Relaxed crystal structures

LaFeAl4 (Pmma), relaxed in r2SCAN:
{"group": "Pmma", "cell": {"a": 7.693, "b": 4.11, "c": 7.025}, "sites": [["La", "2e", 0.25, 0, 0.3804], ["Fe", "2e", 0.25, 0, 0.814], ["Al", "2a", 0, 0, 0], ["Al", "2f", 0.25, 0.5, 0.0402], ["Al", "4j", 0.0724, 0.5, 0.7106]]}
